Relaxed structures from a DFT study of Mo substituting for Cu at the (101)[010] symmetric tilt grain boundary in θ-CuAl2

They can include metastable forms and reference structures, such as a clean host or a free molecule. Learned potentials proposed many of the starting structures, and made any amorphous part.

A slab (Al112Cu55Mo), relaxed in r2SCAN with the first 28 atoms held:
168
Lattice="9.0021 -3.8423 0 6.0014 7.6847 0 0 0 38.04" pbc="T T F"
Cu 5.957 0.001 16.125
Cu 11.958 0.001 16.125
Cu 8.958 3.843 16.125
Cu 14.96 3.843 16.125
Al 8.061 -1.443 16.526
Al 5.061 2.399 16.526
Al 11.062 2.399 16.526
Al 8.061 6.241 16.526
Cu 6.03 -1.553 18.077
Al 4.078 0.04 18.078
Al 10.079 0.041 18.078
Al 1.004 0.894 18.084
Al 7.005 0.895 18.084
Cu 3.03 2.289 18.077
Cu 9.031 2.29 18.077
Al 7.079 3.883 18.078
Al 13.08 3.883 18.078
Al 4.005 4.737 18.084
Al 10.006 4.737 18.084
Cu 6.03 6.132 18.077
Al 8.042 -1.456 19.645
Al 5.041 2.386 19.645
Al 11.043 2.386 19.645
Al 8.042 6.228 19.645
Cu 5.951 -0.002 20.035
Cu 11.953 -0.001 20.035
Cu 8.952 3.841 20.035
Cu 14.954 3.84 20.035
Al 7.311 -2.098 6.501
Al 4.309 1.745 6.498
Al 10.314 1.746 6.499
Al 7.308 5.585 6.498
Cu 5.965 -0.025 6.764
Cu 11.968 -0.025 6.761
Cu 8.966 3.817 6.763
Cu 14.969 3.817 6.762
Al 3.986 -1.569 7.149
Al 9.99 -1.567 7.144
Al 6.987 2.275 7.147
Al 12.992 2.276 7.143
Al 2.005 -0.077 8.304
Al 8.008 -0.079 8.305
Al 5.006 3.765 8.305
Al 11.01 3.763 8.306
Cu 5.994 -1.619 8.654
Cu 2.992 2.224 8.655
Cu 8.995 2.223 8.653
Cu 5.994 6.066 8.655
Al 8.012 -3.144 9.008
Al 5.01 0.7 9.007
Al 11.013 0.7 9.007
Al 8.012 4.541 9.007
Al 3.952 -1.643 10.18
Al 9.954 -1.642 10.18
Al 6.952 2.199 10.18
Al 12.954 2.199 10.18
Cu 2.976 0.692 10.529
Cu 8.978 0.692 10.53
Cu 5.977 4.534 10.53
Cu 11.979 4.534 10.531
Al 6.942 -0.802 10.856
Al 3.941 3.04 10.855
Al 9.944 3.039 10.855
Al 6.941 6.883 10.856
Al 8.024 -3.154 12.046
Al 5.023 0.688 12.045
Al 11.027 0.687 12.044
Al 8.025 4.529 12.044
Cu 2.98 -0.811 12.396
Cu 8.982 -0.811 12.397
Cu 5.981 3.031 12.396
Cu 11.983 3.031 12.398
Al 2.023 1.539 12.722
Al 8.023 1.537 12.722
Al 5.023 5.38 12.721
Al 11.025 5.381 12.722
Al 6.939 -0.814 13.911
Al 3.938 3.028 13.91
Al 9.939 3.028 13.91
Al 6.938 6.871 13.909
Cu 8.981 -2.31 14.27
Cu 5.98 1.533 14.27
Cu 11.982 1.533 14.27
Cu 8.98 5.375 14.27
Al 3.947 0.021 14.591
Al 9.949 0.021 14.592
Al 6.948 3.863 14.592
Al 12.95 3.863 14.593
Al 2.082 1.532 15.719
Al 8.082 1.533 15.719
Al 5.083 5.375 15.72
Al 11.082 5.376 15.719
Al 8.08 1.535 20.449
Al 5.08 5.376 20.449
Al 11.082 5.376 20.448
Al 2.079 1.534 20.45
Al 3.945 0.03 21.579
Al 9.947 0.028 21.568
Al 6.946 3.871 21.576
Al 12.947 3.87 21.573
Cu 8.982 -2.307 21.892
Cu 5.981 1.531 21.893
Cu 11.984 1.532 21.895
Cu 8.984 5.378 21.891
Al 3.944 3.033 22.246
Al 6.945 6.877 22.247
Al 6.945 -0.81 22.251
Al 9.945 3.031 22.251
Al 2.037 1.536 23.429
Al 8.032 1.533 23.436
Al 5.036 5.378 23.432
Al 11.036 5.379 23.434
Cu 2.982 -0.813 23.771
Cu 8.995 -0.809 23.767
Cu 5.986 3.03 23.77
Cu 11.989 3.03 23.77
Al 8.034 -3.152 24.118
Al 5.026 0.689 24.122
Al 11.043 0.681 24.12
Al 8.023 4.531 24.11
Al 6.95 -0.8 25.293
Al 3.939 3.015 25.32
Al 9.949 3.044 25.298
Al 6.944 6.864 25.301
Cu 2.977 0.686 25.639
Cu 8.995 0.688 25.638
Cu 5.977 4.527 25.642
Cu 11.989 4.534 25.635
Al 9.943 -1.661 25.981
Al 3.955 -1.649 25.99
Al 6.952 2.188 25.985
Al 12.944 2.177 25.979
Al 8.037 -3.182 27.146
Al 8.049 4.532 27.15
Al 5.021 0.712 27.15
Al 11.037 0.669 27.174
Cu 6.029 -1.645 27.496
Cu 2.934 2.153 27.535
Cu 9.02 2.199 27.49
Cu 6.005 6.009 27.513
Al 2.028 -0.187 27.839
Al 8.071 -0.157 27.849
Al 5.012 3.654 27.841
Al 11.069 3.701 27.858
Al 3.986 -1.643 29.03
Al 12.94 2.138 28.981
Al 6.993 2.196 29.015
Al 9.902 -1.714 29.18
Cu 5.987 -0.088 29.317
Cu 2.97 3.664 29.375
Cu 9.034 3.716 29.36
Cu 5.983 7.499 29.379
Al 7.012 -2.43 29.69
Al 3.953 1.354 29.729
Al 9.951 1.388 29.725
Al 7.039 5.22 29.721
Al 5.004 3.741 30.882
Al 11.104 3.722 30.929
Al 7.95 -0.107 30.955
Al 1.964 -0.104 31.066
Cu 11.984 1.387 31.228
Cu 6.01 1.47 31.248
Cu 9.097 5.265 31.274
Mo 8.86 -2.505 31.518
Al 4.812 -0.701 31.502
Al 14 2.719 31.541
Al 7.771 3.157 31.524
Al 10.688 -0.717 31.588
